Relaxed structures: NaPrRuH6

The Na and Pr atoms of NaPrRuH6 were arranged in different patterns on the sites that they share. All patterns used one cell of 18 atoms with 4 of these sites, and the atoms and the lattice relaxed.

NaPrRuH6 (started in F-43m), spin-polarized, relaxed in GAM (VASP):
{"group": "I-4m2", "cell": {"a": 5.211, "c": 7.364}, "sites": [["H", "4f", 0, 0.5, 0.0161], ["H", "8h", 0.2337, 0.2663, 0.25], ["Na", "2a", 0, 0, 0], ["Pr", "2b", 0, 0, 0.5], ["Ru", "2c", 0, 0.5, 0.25]]}

NaPrRuH6 (P42/mmc), spin-polarized, relaxed in GAM (VASP):
{"group": "P4_2/mmc", "cell": {"a": 5.189, "c": 7.517}, "sites": [["H", "4i", 0, 0.5, 0.2298], ["H", "8q", 0.2441, 0.2741, 0], ["Na", "2e", 0, 0, 0.25], ["Pr", "2f", 0.5, 0.5, 0.25], ["Ru", "2c", 0, 0.5, 0]]}

NaPrRuH6 (P4/nmm), spin-polarized, relaxed in GAM (VASP):
{"group": "P4/nmm", "origin": 2, "cell": {"a": 5.318, "c": 7.491}, "sites": [["H", "2c", 0.25, 0.25, 0.0547], ["H", "2c", 0.25, 0.25, 0.5151], ["H", "8j", 0.0201, 0.0201, 0.2703], ["Na", "2a", 0.25, 0.75, 0], ["Pr", "2b", 0.25, 0.75, 0.5], ["Ru", "2c", 0.25, 0.25, 0.2789]]}
